Relaxed structures from a DFT study of these cases:
- a 2-atom Pd cluster on bare monoclinic HfO2(-111)
- a single Pd adatom on bare monoclinic HfO2(-111)
- a 3-atom Pd cluster on bare monoclinic HfO2(-111)
- a 4-atom Pd cluster on bare monoclinic HfO2(-111)
- a 5-atom Pd cluster on bare monoclinic HfO2(-111)
- a 6-atom Pd cluster on bare monoclinic HfO2(-111)

They can include metastable forms and reference structures, such as a clean host or a free molecule. Learned potentials proposed many of the starting structures, and made any amorphous part.

A slab (Hf36O72Pd5, net moment 2 μB), relaxed in r2SCAN+rVV10 with the first 36 atoms held:
113
Lattice="11.8704 0 0 -4.9449 11.0328 0 0 0 27.3" pbc="T T F"
O 7.924 3.174 2
O 2.319 6.852 2
O -3.286 10.529 2
O 10.59 0.416 2.448
O 4.985 4.093 2.448
O -0.62 7.771 2.448
O 4.385 0.5 2.553
O -1.22 4.177 2.553
O 5.045 7.855 2.553
O 8.164 0.628 2.949
Hf 9.442 2.306 2.904
O 2.559 4.306 2.949
Hf 3.837 5.984 2.904
O -3.046 7.983 2.949
Hf -1.768 9.662 2.904
O 1.771 1.988 3.136
O 8.036 5.665 3.136
O 2.431 9.343 3.136
Hf 3.79 2.556 3.16
Hf -1.815 6.234 3.16
Hf 4.451 9.911 3.16
Hf 6.25 0.095 3.445
Hf 0.579 0.316 3.425
Hf 0.645 3.772 3.445
Hf 6.844 3.994 3.425
Hf 6.91 7.45 3.445
Hf 1.239 7.671 3.425
O 5.826 2.098 3.943
O 0.221 5.776 3.943
O 6.486 9.454 3.943
O -0.571 2.208 4.154
O 5.695 5.886 4.154
O 0.09 9.564 4.154
O 8.513 3.06 4.492
O 2.908 6.738 4.492
O -2.697 10.416 4.492
O 3.74 2.903 5.136
O -1.881 6.572 5.118
O 4.396 10.236 5.135
O 6.644 0.179 5.5
O 1.032 3.834 5.501
O 7.288 7.54 5.492
O 0.236 0.266 5.732
O 6.493 3.938 5.734
O 0.887 7.625 5.733
Hf 5.486 2.029 6.031
Hf 6.144 9.376 6.033
Hf -0.119 5.706 6.051
O 4.213 0.433 6.169
O -1.38 4.096 6.231
O 4.878 7.784 6.239
Hf -0.287 2.238 6.28
Hf 5.985 5.925 6.284
Hf 0.374 9.596 6.274
O 9.626 1.674 6.539
Hf 8.538 3.539 6.496
Hf 2.926 7.181 6.51
Hf -2.662 10.893 6.483
O 4.055 5.344 6.574
O -1.566 9.047 6.587
Hf 8.379 0.086 6.734
Hf -2.838 7.43 6.732
Hf 2.767 3.775 6.755
O 8.016 5.52 7.043
O 1.777 1.844 7.064
O 2.441 9.178 7.051
O 1.638 5.595 7.238
O 7.22 1.927 7.292
O -3.99 9.279 7.283
O -1.157 6.58 7.575
O 5.201 10.278 7.642
O 4.518 2.867 7.655
O -0.309 2.531 8.317
O 5.997 6.372 8.31
O 0.448 10.169 8.263
O 8.844 3.575 8.626
O -2.383 10.937 8.612
O 3.21 7.211 8.676
O 3.1 11.031 8.829
O 2.429 3.689 8.858
O -3.187 7.342 8.858
Hf 1.45 1.749 9.292
Hf 7.621 1.995 9.342
O 0.772 7.519 9.265
Hf 2.13 9.124 9.269
Hf -3.608 9.368 9.327
O -0.041 5.091 9.389
Hf 7.628 5.464 9.36
Hf 1.93 5.668 9.429
Hf 4.491 3.179 9.623
Hf -1.191 6.909 9.6
Hf 5.149 10.595 9.613
O 0.256 0.114 9.742
O 6.501 3.761 9.652
O 6.355 8.829 9.799
O 5.738 1.429 9.913
Hf -1.22 3.474 9.851
Hf 5.059 7.166 9.908
Hf -0.522 10.798 9.862
O 9.476 1.597 10.243
O 4.055 5.196 10.177
O -1.745 8.989 10.2
O 3.282 1.647 10.325
O 3.948 9.078 10.309
O 9.483 5.31 10.423
O 0.394 2.659 10.786
O 6.609 6.308 10.802
O 0.956 9.79 10.773
Pd 0.92 7.486 11.49
Pd 2.992 5.869 11.902
Pd 0.873 4.298 12.001
Pd -1.131 5.889 12.173
Pd 1.032 6.246 13.68

A slab (Hf36O72Pd5, net moment 2 μB), relaxed in r2SCAN+rVV10 with the first 36 atoms held:
113
Lattice="11.8704 0 0 -4.9449 11.0328 0 0 0 27.3" pbc="T T F"
O 7.924 3.174 2
O 2.319 6.852 2
O -3.286 10.529 2
O 10.59 0.416 2.448
O 4.985 4.093 2.448
O -0.62 7.771 2.448
O 4.385 0.5 2.553
O -1.22 4.177 2.553
O 5.045 7.855 2.553
O 8.164 0.628 2.949
Hf 9.442 2.306 2.904
O 2.559 4.306 2.949
Hf 3.837 5.984 2.904
O -3.046 7.983 2.949
Hf -1.768 9.662 2.904
O 1.771 1.988 3.136
O 8.036 5.665 3.136
O 2.431 9.343 3.136
Hf 3.79 2.556 3.16
Hf -1.815 6.234 3.16
Hf 4.451 9.911 3.16
Hf 6.25 0.095 3.445
Hf 0.579 0.316 3.425
Hf 0.645 3.772 3.445
Hf 6.844 3.994 3.425
Hf 6.91 7.45 3.445
Hf 1.239 7.671 3.425
O 5.826 2.098 3.943
O 0.221 5.776 3.943
O 6.486 9.454 3.943
O -0.571 2.208 4.154
O 5.695 5.886 4.154
O 0.09 9.564 4.154
O 8.513 3.06 4.492
O 2.908 6.738 4.492
O -2.697 10.416 4.492
O 3.737 2.883 5.133
O -1.864 6.584 5.134
O 4.386 10.255 5.114
O 6.628 0.187 5.492
O 1.039 3.858 5.499
O 7.297 7.512 5.5
O 0.229 0.273 5.732
O 6.504 3.945 5.732
O 0.889 7.618 5.736
Hf 5.485 2.019 6.031
Hf -0.118 5.706 6.03
Hf 6.149 9.383 6.049
O 4.217 0.431 6.234
O -1.393 4.113 6.159
O 4.886 7.776 6.222
Hf -0.286 2.24 6.272
Hf 5.98 5.914 6.277
Hf 0.382 9.601 6.285
Hf 8.549 3.544 6.481
O 4.024 5.351 6.54
Hf 2.935 7.224 6.496
Hf -2.679 10.862 6.51
O 9.648 1.692 6.593
O -1.546 9.02 6.579
Hf 8.374 0.077 6.728
Hf 2.776 3.768 6.731
Hf -2.838 7.458 6.752
O 2.411 9.198 7.042
O 1.781 1.824 7.051
O 8.044 5.522 7.062
O -3.963 9.274 7.23
O 7.224 1.927 7.281
O 1.62 5.605 7.289
O 4.542 2.917 7.643
O 5.107 10.256 7.57
O -1.086 6.54 7.655
O -0.206 2.834 8.257
O 5.962 6.222 8.312
O 0.401 10.068 8.308
O 8.837 3.589 8.61
O 3.246 7.255 8.623
O -2.395 10.896 8.673
O 2.444 3.679 8.825
O -3.174 7.375 8.852
O 3.083 11.026 8.856
O 0.11 0.176 9.246
Hf 1.483 1.766 9.258
Hf 7.607 2.017 9.323
Hf 7.722 5.434 9.289
Hf 2.023 5.673 9.338
O 6.226 8.777 9.382
Hf 2.028 9.148 9.364
Hf -3.674 9.345 9.432
Hf 4.495 3.245 9.611
Hf -1.105 6.865 9.619
O 0.904 7.443 9.634
Hf 5.077 10.598 9.592
O 6.527 3.803 9.727
O 5.704 1.482 9.816
Hf 5.052 7.159 9.843
Hf -1.179 3.452 9.852
O 0.143 5.111 9.922
Hf -0.543 10.847 9.911
O 9.468 1.644 10.195
O 3.879 5.276 10.238
O -1.539 8.873 10.168
O 3.294 1.727 10.301
O -2.316 5.332 10.315
O 3.884 8.992 10.422
O 0.301 2.43 10.772
O 6.67 6.352 10.783
O 1.012 9.991 10.802
Pd 0.237 0.22 11.475
Pd -2.597 9.636 11.86
Pd 7.183 8.013 11.963
Pd 5.168 9.584 12.155
Pd 7.309 9.973 13.649

A slab (Hf36O72Pd5), relaxed in r2SCAN+rVV10 with the first 36 atoms held:
113
Lattice="11.8704 0 0 -4.9449 11.0328 0 0 0 27.3" pbc="T T F"
O 7.924 3.174 2
O 2.319 6.852 2
O -3.286 10.529 2
O 10.59 0.416 2.448
O 4.985 4.093 2.448
O -0.62 7.771 2.448
O 4.385 0.5 2.553
O -1.22 4.177 2.553
O 5.045 7.855 2.553
O 8.164 0.628 2.949
Hf 9.442 2.306 2.904
O 2.559 4.306 2.949
Hf 3.837 5.984 2.904
O -3.046 7.983 2.949
Hf -1.768 9.662 2.904
O 1.771 1.988 3.136
O 8.036 5.665 3.136
O 2.431 9.343 3.136
Hf 3.79 2.556 3.16
Hf -1.815 6.234 3.16
Hf 4.451 9.911 3.16
Hf 6.25 0.095 3.445
Hf 0.579 0.316 3.425
Hf 0.645 3.772 3.445
Hf 6.844 3.994 3.425
Hf 6.91 7.45 3.445
Hf 1.239 7.671 3.425
O 5.826 2.098 3.943
O 0.221 5.776 3.943
O 6.486 9.454 3.943
O -0.571 2.208 4.154
O 5.695 5.886 4.154
O 0.09 9.564 4.154
O 8.513 3.06 4.492
O 2.908 6.738 4.492
O -2.697 10.416 4.492
O 3.739 2.905 5.132
O -1.871 6.589 5.12
O 4.398 10.248 5.131
O 6.638 0.181 5.498
O 1.033 3.844 5.498
O 7.3 7.543 5.497
O 0.23 0.266 5.729
O 6.494 3.945 5.738
O 0.882 7.628 5.728
Hf 5.479 2.03 6.028
Hf 6.142 9.372 6.032
Hf -0.106 5.708 6.051
O 4.208 0.431 6.169
O -1.387 4.102 6.191
O 4.873 7.787 6.199
Hf -0.29 2.244 6.263
Hf 5.99 5.932 6.287
Hf 0.371 9.595 6.273
Hf 8.54 3.545 6.492
Hf 2.923 7.192 6.512
Hf -2.669 10.896 6.478
O 9.636 1.671 6.563
O 4.067 5.351 6.59
O -1.563 9.042 6.607
Hf 8.371 0.088 6.729
Hf -2.829 7.427 6.744
Hf 2.767 3.799 6.751
O 8.035 5.518 7.049
O 2.423 9.19 7.042
O 1.758 1.843 7.054
O 7.216 1.925 7.282
O 1.641 5.604 7.251
O -3.989 9.287 7.286
O -1.153 6.529 7.602
O 5.179 10.248 7.647
O 4.508 2.846 7.654
O -0.29 2.662 8.291
O 6.056 6.445 8.29
O 0.434 10.167 8.279
O 8.845 3.559 8.613
O 3.288 7.279 8.637
O -2.369 10.963 8.612
O 8.029 0.007 8.82
O 2.434 3.71 8.815
O -3.149 7.384 8.871
O 0.819 7.488 9.181
Hf 1.431 1.79 9.253
Hf 7.611 1.998 9.326
Hf 7.669 5.468 9.349
Hf 2.096 9.091 9.254
Hf -3.611 9.387 9.329
Hf 2.008 5.729 9.49
O 0.231 0.162 9.627
Hf 4.488 3.189 9.621
O 6.508 3.769 9.621
O 0.035 5.128 9.618
Hf -1.137 6.885 9.619
Hf 5.137 10.652 9.604
Hf -1.223 3.506 9.842
Hf -0.558 10.832 9.848
O 5.721 1.431 9.93
Hf 5.111 7.217 9.905
O 6.359 8.889 9.873
O 4.12 5.218 10.015
O 9.479 1.614 10.232
O -2.343 5.326 10.337
O -1.785 9.07 10.277
O 3.234 1.667 10.36
O 3.922 9.188 10.385
O 0.355 2.64 10.797
O 6.619 6.29 10.795
O 0.898 9.769 10.797
Pd 2.086 3.555 11.618
Pd 2.917 7.765 11.649
Pd 0.022 8.069 11.835
Pd 3.913 5.314 12.095
Pd 1.326 5.885 12.18

A slab (Hf36O72Pd5, net moment 2 μB), relaxed in r2SCAN+rVV10 with the first 36 atoms held:
113
Lattice="11.8704 0 0 -4.9449 11.0328 0 0 0 27.3" pbc="T T F"
O 7.924 3.174 2
O 2.319 6.852 2
O -3.286 10.529 2
O 10.59 0.416 2.448
O 4.985 4.093 2.448
O -0.62 7.771 2.448
O 4.385 0.5 2.553
O -1.22 4.177 2.553
O 5.045 7.855 2.553
O 8.164 0.628 2.949
Hf 9.442 2.306 2.904
O 2.559 4.306 2.949
Hf 3.837 5.984 2.904
O -3.046 7.983 2.949
Hf -1.768 9.662 2.904
O 1.771 1.988 3.136
O 8.036 5.665 3.136
O 2.431 9.343 3.136
Hf 3.79 2.556 3.16
Hf -1.815 6.234 3.16
Hf 4.451 9.911 3.16
Hf 6.25 0.095 3.445
Hf 0.579 0.316 3.425
Hf 0.645 3.772 3.445
Hf 6.844 3.994 3.425
Hf 6.91 7.45 3.445
Hf 1.239 7.671 3.425
O 5.826 2.098 3.943
O 0.221 5.776 3.943
O 6.486 9.454 3.943
O -0.571 2.208 4.154
O 5.695 5.886 4.154
O 0.09 9.564 4.154
O 8.513 3.06 4.492
O 2.908 6.738 4.492
O -2.697 10.416 4.492
O 3.727 2.904 5.114
O -1.869 6.564 5.135
O 4.403 10.26 5.133
O 6.636 0.155 5.498
O 1.025 3.865 5.494
O 7.303 7.536 5.502
O 0.231 0.264 5.736
O 6.493 3.952 5.729
O 0.896 7.622 5.732
Hf 5.487 2.028 6.045
Hf -0.122 5.698 6.031
Hf 6.148 9.385 6.032
O 4.222 0.421 6.213
O -1.386 4.108 6.225
O 4.873 7.79 6.168
Hf -0.278 2.248 6.288
Hf 5.98 5.917 6.275
Hf 0.372 9.594 6.275
Hf 8.534 3.512 6.505
Hf 2.942 7.221 6.481
Hf -2.67 10.902 6.498
O 9.667 1.666 6.58
O 4.043 5.369 6.6
O -1.581 9.029 6.553
Hf 8.375 0.101 6.746
Hf 2.77 3.753 6.733
Hf -2.833 7.443 6.739
O 1.754 1.845 7.047
O 8.041 5.503 7.056
O 2.436 9.2 7.059
O 7.249 1.916 7.215
O 1.617 5.607 7.283
O -3.986 9.285 7.291
O 4.442 2.881 7.574
O -1.071 6.589 7.644
O 5.182 10.221 7.657
O -0.256 2.715 8.312
O 6.055 6.502 8.268
O 0.365 9.937 8.305
O 3.231 7.272 8.612
O -2.36 10.94 8.632
O 8.838 3.542 8.654
O 8.042 0.026 8.844
O -3.172 7.355 8.833
O 2.437 3.684 8.859
O 6.402 3.828 9.226
Hf 7.727 5.415 9.269
Hf 1.996 5.697 9.324
Hf 2.11 9.12 9.281
Hf -3.588 9.355 9.339
O 5.584 1.433 9.424
Hf 1.386 1.804 9.369
Hf 7.538 2.006 9.4
O 0.24 0.101 9.633
Hf 4.459 3.276 9.592
Hf -1.124 6.923 9.611
Hf 5.155 10.564 9.622
O 0.911 7.487 9.696
O 0.096 5.167 9.833
Hf 5.069 7.151 9.842
Hf -0.556 10.846 9.848
Hf -1.202 3.491 9.915
O 6.4 8.798 9.928
O 9.635 1.54 10.208
O 3.868 5.341 10.199
O -1.73 8.958 10.236
O -2.323 5.399 10.303
O 3.944 9.025 10.312
O 3.246 1.661 10.424
O 0.352 2.631 10.804
O 6.545 6.114 10.785
O 1.05 10.007 10.779
Pd 8.446 2.408 11.797
Pd 6.5 4.306 11.948
Pd 6.448 0.596 12.017
Pd 4.57 2.35 12.107
Pd 6.625 2.519 13.688

A slab (Hf36O72Pd5, net moment 2 μB), relaxed in r2SCAN+rVV10 with the first 36 atoms held:
113
Lattice="11.8704 0 0 -4.9449 11.0328 0 0 0 27.3" pbc="T T F"
O 7.924 3.174 2
O 2.319 6.852 2
O -3.286 10.529 2
O 10.59 0.416 2.448
O 4.985 4.093 2.448
O -0.62 7.771 2.448
O 4.385 0.5 2.553
O -1.22 4.177 2.553
O 5.045 7.855 2.553
O 8.164 0.628 2.949
Hf 9.442 2.306 2.904
O 2.559 4.306 2.949
Hf 3.837 5.984 2.904
O -3.046 7.983 2.949
Hf -1.768 9.662 2.904
O 1.771 1.988 3.136
O 8.036 5.665 3.136
O 2.431 9.343 3.136
Hf 3.79 2.556 3.16
Hf -1.815 6.234 3.16
Hf 4.451 9.911 3.16
Hf 6.25 0.095 3.445
Hf 0.579 0.316 3.425
Hf 0.645 3.772 3.445
Hf 6.844 3.994 3.425
Hf 6.91 7.45 3.445
Hf 1.239 7.671 3.425
O 5.826 2.098 3.943
O 0.221 5.776 3.943
O 6.486 9.454 3.943
O -0.571 2.208 4.154
O 5.695 5.886 4.154
O 0.09 9.564 4.154
O 8.513 3.06 4.492
O 2.908 6.738 4.492
O -2.697 10.416 4.492
O 3.725 2.899 5.114
O -1.867 6.562 5.133
O 4.402 10.262 5.134
O 6.637 0.157 5.501
O 1.022 3.864 5.492
O 7.304 7.535 5.499
O 0.228 0.262 5.735
O 6.493 3.95 5.732
O 0.898 7.623 5.732
Hf 5.489 2.028 6.049
Hf -0.12 5.697 6.032
Hf 6.147 9.383 6.031
O 4.226 0.42 6.226
O -1.388 4.108 6.234
O 4.873 7.79 6.16
Hf -0.279 2.246 6.284
Hf 5.979 5.918 6.272
Hf 0.375 9.591 6.278
Hf 8.532 3.507 6.51
Hf 2.944 7.221 6.482
O -1.582 9.028 6.541
Hf -2.671 10.899 6.496
O 9.664 1.665 6.581
O 4.042 5.37 6.593
Hf 2.768 3.755 6.728
Hf -2.83 7.444 6.731
Hf 8.373 0.101 6.752
O 1.752 1.843 7.042
O 8.047 5.501 7.05
O 2.44 9.2 7.064
O 7.247 1.918 7.232
O 1.619 5.603 7.281
O -3.986 9.282 7.289
O 4.445 2.9 7.57
O -1.062 6.597 7.643
O 5.179 10.216 7.655
O -0.26 2.71 8.308
O 6.059 6.508 8.258
O 0.356 9.895 8.312
O 3.23 7.264 8.61
O -2.36 10.932 8.624
O 8.817 3.538 8.676
O -3.162 7.356 8.826
O 8.036 0.018 8.852
O 2.423 3.67 8.855
O 6.378 3.849 9.245
Hf 7.746 5.447 9.263
Hf 2.002 5.693 9.323
Hf 2.118 9.111 9.29
Hf -3.583 9.35 9.338
O 5.563 1.419 9.377
Hf 1.369 1.792 9.364
Hf 7.537 1.991 9.429
O 0.243 0.088 9.633
Hf 4.418 3.24 9.59
Hf -1.11 6.923 9.611
Hf 5.159 10.54 9.619
O 0.923 7.479 9.731
O 0.099 5.159 9.815
Hf -0.553 10.835 9.843
Hf -1.202 3.493 9.908
Hf 5.089 7.126 9.855
O 6.408 8.789 9.926
O 9.67 1.517 10.169
O 3.864 5.317 10.195
O -1.727 8.954 10.241
O -2.31 5.405 10.303
O 3.949 9.007 10.317
O 3.224 1.638 10.423
O 0.347 2.628 10.802
O 6.566 6.106 10.77
O 1.067 10.035 10.782
Pd 6.535 3.836 11.467
Pd 8.641 2.25 11.887
Pd 6.524 0.674 11.952
Pd 4.495 2.228 12.163
Pd 6.661 2.604 13.66

A slab (Hf36O72Pd5), relaxed in PBEsol with the first 36 atoms held:
113
Lattice="11.8704 0 0 -4.9449 11.0328 0 0 0 27.3" pbc="T T F"
O 7.924 3.174 2
O 2.319 6.852 2
O -3.286 10.529 2
O 10.59 0.416 2.448
O 4.985 4.093 2.448
O -0.62 7.771 2.448
O 4.385 0.5 2.553
O -1.22 4.177 2.553
O 5.045 7.855 2.553
O 8.164 0.628 2.949
Hf 9.442 2.306 2.904
O 2.559 4.306 2.949
Hf 3.837 5.984 2.904
O -3.046 7.983 2.949
Hf -1.768 9.662 2.904
O 1.771 1.988 3.136
O 8.036 5.665 3.136
O 2.431 9.343 3.136
Hf 3.79 2.556 3.16
Hf -1.815 6.234 3.16
Hf 4.451 9.911 3.16
Hf 6.25 0.095 3.445
Hf 0.579 0.316 3.425
Hf 0.645 3.772 3.445
Hf 6.844 3.994 3.425
Hf 6.91 7.45 3.445
Hf 1.239 7.671 3.425
O 5.826 2.098 3.943
O 0.221 5.776 3.943
O 6.486 9.454 3.943
O -0.571 2.208 4.154
O 5.695 5.886 4.154
O 0.09 9.564 4.154
O 8.513 3.06 4.492
O 2.908 6.738 4.492
O -2.697 10.416 4.492
O 3.737 2.899 5.13
O -1.871 6.587 5.12
O 4.398 10.246 5.132
O 6.633 0.181 5.497
O 1.03 3.842 5.497
O 7.298 7.544 5.496
O 0.231 0.262 5.726
O 6.498 3.942 5.736
O 0.883 7.625 5.723
Hf 5.475 2.025 6.022
Hf -0.109 5.703 6.045
Hf 6.138 9.366 6.028
O 4.205 0.426 6.176
O -1.389 4.097 6.194
O 4.87 7.784 6.197
Hf -0.287 2.244 6.261
Hf 5.992 5.934 6.282
Hf 0.37 9.595 6.269
Hf 8.536 3.539 6.49
Hf 2.915 7.185 6.512
Hf -2.677 10.891 6.479
O 9.636 1.668 6.563
O 4.068 5.351 6.586
O -1.566 9.044 6.612
Hf 8.372 0.086 6.732
Hf -2.828 7.427 6.749
Hf 2.768 3.801 6.752
O 2.414 9.188 7.039
O 1.75 1.838 7.056
O 8.032 5.514 7.051
O 1.64 5.599 7.248
O 7.216 1.916 7.28
O -3.99 9.287 7.289
O 4.509 2.852 7.643
O -1.152 6.533 7.595
O 5.174 10.246 7.645
O -0.288 2.675 8.286
O 6.062 6.457 8.281
O 0.416 10.148 8.284
O 8.835 3.552 8.611
O 3.282 7.281 8.634
O -2.375 10.967 8.626
O 2.431 3.709 8.807
O 3.078 11.025 8.822
O -3.145 7.386 8.873
O 0.816 7.474 9.157
Hf 2.087 9.079 9.24
Hf 1.421 1.791 9.254
Hf 7.607 1.992 9.321
Hf 7.662 5.46 9.339
Hf -3.615 9.387 9.331
Hf 2.008 5.727 9.503
O 0.217 0.158 9.611
Hf 4.484 3.186 9.611
O 6.509 3.758 9.625
O 0.03 5.121 9.61
Hf -1.141 6.873 9.615
Hf 5.128 10.64 9.603
Hf -1.236 3.503 9.835
Hf -0.565 10.832 9.849
O 5.708 1.426 9.919
Hf 5.112 7.211 9.899
O 6.355 8.891 9.877
O 4.157 5.212 9.961
O 9.472 1.602 10.219
O -2.348 5.318 10.322
O -1.785 9.067 10.287
O 3.22 1.688 10.371
O 3.913 9.161 10.395
O 0.323 2.622 10.802
O 6.62 6.288 10.784
O 0.901 9.787 10.798
Pd 2.039 3.56 11.554
Pd 2.815 7.778 11.622
Pd 0.035 8.097 11.769
Pd 3.776 5.389 12.003
Pd 1.255 5.888 12.202

A slab (Hf36O72Pd5), relaxed in rev-vdW-DF2 with the first 36 atoms held:
113
Lattice="11.8704 0 0 -4.9449 11.0328 0 0 0 27.3" pbc="T T F"
O 7.924 3.174 2
O 2.319 6.852 2
O -3.286 10.529 2
O 10.59 0.416 2.448
O 4.985 4.093 2.448
O -0.62 7.771 2.448
O 4.385 0.5 2.553
O -1.22 4.177 2.553
O 5.045 7.855 2.553
O 8.164 0.628 2.949
Hf 9.442 2.306 2.904
O 2.559 4.306 2.949
Hf 3.837 5.984 2.904
O -3.046 7.983 2.949
Hf -1.768 9.662 2.904
O 1.771 1.988 3.136
O 8.036 5.665 3.136
O 2.431 9.343 3.136
Hf 3.79 2.556 3.16
Hf -1.815 6.234 3.16
Hf 4.451 9.911 3.16
Hf 6.25 0.095 3.445
Hf 0.579 0.316 3.425
Hf 0.645 3.772 3.445
Hf 6.844 3.994 3.425
Hf 6.91 7.45 3.445
Hf 1.239 7.671 3.425
O 5.826 2.098 3.943
O 0.221 5.776 3.943
O 6.486 9.454 3.943
O -0.571 2.208 4.154
O 5.695 5.886 4.154
O 0.09 9.564 4.154
O 8.513 3.06 4.492
O 2.908 6.738 4.492
O -2.697 10.416 4.492
O 3.734 2.904 5.146
O -1.875 6.588 5.135
O 4.393 10.246 5.146
O 6.639 0.182 5.511
O 1.035 3.845 5.512
O 7.301 7.545 5.51
O 0.228 0.262 5.747
O 0.881 7.624 5.745
O 6.492 3.941 5.756
Hf 5.475 2.029 6.044
Hf 6.139 9.37 6.048
Hf -0.109 5.706 6.068
O 4.204 0.426 6.189
O -1.393 4.097 6.209
O 4.868 7.783 6.221
Hf -0.289 2.246 6.285
Hf 5.992 5.934 6.309
Hf 0.372 9.596 6.294
Hf 8.532 3.535 6.512
Hf 2.915 7.181 6.535
Hf -2.677 10.886 6.499
O 9.633 1.665 6.58
O 4.065 5.345 6.608
O -1.565 9.038 6.626
Hf 8.369 0.079 6.76
Hf 2.764 3.792 6.784
Hf -2.828 7.418 6.775
O 1.752 1.838 7.085
O 8.03 5.512 7.078
O 2.416 9.184 7.075
O 7.208 1.914 7.319
O 1.633 5.595 7.29
O -3.996 9.279 7.323
O -1.152 6.519 7.639
O 4.508 2.837 7.691
O 5.178 10.237 7.687
O -0.299 2.655 8.33
O 6.052 6.443 8.329
O 0.419 10.153 8.325
O 8.842 3.551 8.646
O 3.283 7.275 8.681
O -2.371 10.961 8.651
O 2.43 3.703 8.863
O -3.15 7.375 8.915
O 3.08 11.026 8.864
O 0.812 7.475 9.233
Hf 1.424 1.785 9.299
Hf 2.09 9.08 9.3
Hf 7.604 1.989 9.375
Hf 7.665 5.46 9.397
Hf -3.618 9.38 9.378
Hf 2.004 5.719 9.56
O 0.221 0.155 9.678
Hf 4.481 3.182 9.671
O 6.502 3.76 9.672
O 0.031 5.112 9.677
Hf -1.143 6.873 9.676
Hf 5.128 10.639 9.658
Hf -1.237 3.493 9.899
O 6.353 8.88 9.937
Hf -0.568 10.821 9.909
O 5.714 1.42 9.991
Hf 5.104 7.201 9.963
O 4.124 5.207 10.076
O 9.467 1.603 10.296
O -1.798 9.063 10.346
O 3.221 1.661 10.432
O -2.35 5.311 10.402
O 3.91 9.17 10.46
O 0.339 2.618 10.864
O 6.629 6.289 10.854
O 0.897 9.764 10.864
Pd 2.061 3.517 11.692
Pd 2.873 7.757 11.728
Pd 0.018 8.07 11.905
Pd 3.844 5.327 12.181
Pd 1.282 5.863 12.294

A slab (Hf36O72Pd5, net moment 2 μB), relaxed in PBEsol with the first 36 atoms held:
113
Lattice="11.8704 0 0 -4.9449 11.0328 0 0 0 27.3" pbc="T T F"
O 7.924 3.174 2
O 2.319 6.852 2
O -3.286 10.529 2
O 10.59 0.416 2.448
O 4.985 4.093 2.448
O -0.62 7.771 2.448
O 4.385 0.5 2.553
O -1.22 4.177 2.553
O 5.045 7.855 2.553
O 8.164 0.628 2.949
Hf 9.442 2.306 2.904
O 2.559 4.306 2.949
Hf 3.837 5.984 2.904
O -3.046 7.983 2.949
Hf -1.768 9.662 2.904
O 1.771 1.988 3.136
O 8.036 5.665 3.136
O 2.431 9.343 3.136
Hf 3.79 2.556 3.16
Hf -1.815 6.234 3.16
Hf 4.451 9.911 3.16
Hf 6.25 0.095 3.445
Hf 0.579 0.316 3.425
Hf 0.645 3.772 3.445
Hf 6.844 3.994 3.425
Hf 6.91 7.45 3.445
Hf 1.239 7.671 3.425
O 5.826 2.098 3.943
O 0.221 5.776 3.943
O 6.486 9.454 3.943
O -0.571 2.208 4.154
O 5.695 5.886 4.154
O 0.09 9.564 4.154
O 8.513 3.06 4.492
O 2.908 6.738 4.492
O -2.697 10.416 4.492
O 3.722 2.894 5.113
O -1.869 6.559 5.133
O 4.401 10.258 5.134
O 6.634 0.157 5.499
O 1.019 3.864 5.49
O 7.302 7.536 5.499
O 0.23 0.26 5.731
O 6.495 3.948 5.727
O 0.899 7.621 5.729
Hf 5.485 2.023 6.043
Hf -0.124 5.692 6.025
Hf 6.145 9.379 6.025
O 4.222 0.417 6.226
O -1.39 4.105 6.234
O 4.871 7.787 6.161
Hf -0.277 2.247 6.281
Hf 5.982 5.918 6.269
Hf 0.377 9.593 6.277
Hf 8.526 3.502 6.509
Hf 2.939 7.216 6.479
O -1.581 9.029 6.546
Hf -2.676 10.896 6.497
O 9.665 1.665 6.578
O 4.041 5.371 6.588
Hf 2.768 3.757 6.728
Hf -2.83 7.445 6.735
Hf 8.375 0.103 6.753
O 1.746 1.842 7.043
O 8.044 5.499 7.049
O 2.436 9.198 7.063
O 7.246 1.913 7.227
O 1.618 5.6 7.276
O -3.984 9.279 7.288
O 4.441 2.9 7.561
O -1.065 6.596 7.636
O 5.183 10.22 7.649
O -0.267 2.705 8.307
O 6.062 6.508 8.255
O 0.359 9.898 8.313
O 3.225 7.263 8.608
O -2.365 10.936 8.63
O 8.811 3.531 8.675
O 8.041 0.015 8.849
O -3.165 7.351 8.826
O 2.417 3.667 8.851
O 6.369 3.845 9.227
Hf 7.746 5.437 9.26
Hf 2 5.693 9.317
Hf 2.119 9.103 9.278
Hf -3.581 9.349 9.335
O 5.551 1.415 9.353
Hf 1.36 1.788 9.359
Hf 7.526 1.986 9.428
O 0.237 0.081 9.637
Hf 4.41 3.24 9.583
Hf -1.112 6.919 9.602
Hf 5.157 10.53 9.614
O 0.92 7.477 9.725
O 0.098 5.161 9.823
Hf 5.088 7.117 9.848
Hf -0.552 10.836 9.845
Hf -1.205 3.492 9.906
O 6.409 8.783 9.932
O 9.669 1.514 10.184
O 3.859 5.316 10.183
O -1.726 8.948 10.231
O -2.308 5.4 10.294
O 3.953 8.998 10.303
O 3.219 1.638 10.426
O 0.339 2.621 10.797
O 6.554 6.082 10.768
O 1.073 10.024 10.782
Pd 6.545 3.808 11.418
Pd 6.521 0.653 11.91
Pd 8.631 2.207 11.881
Pd 4.502 2.209 12.121
Pd 6.662 2.571 13.611
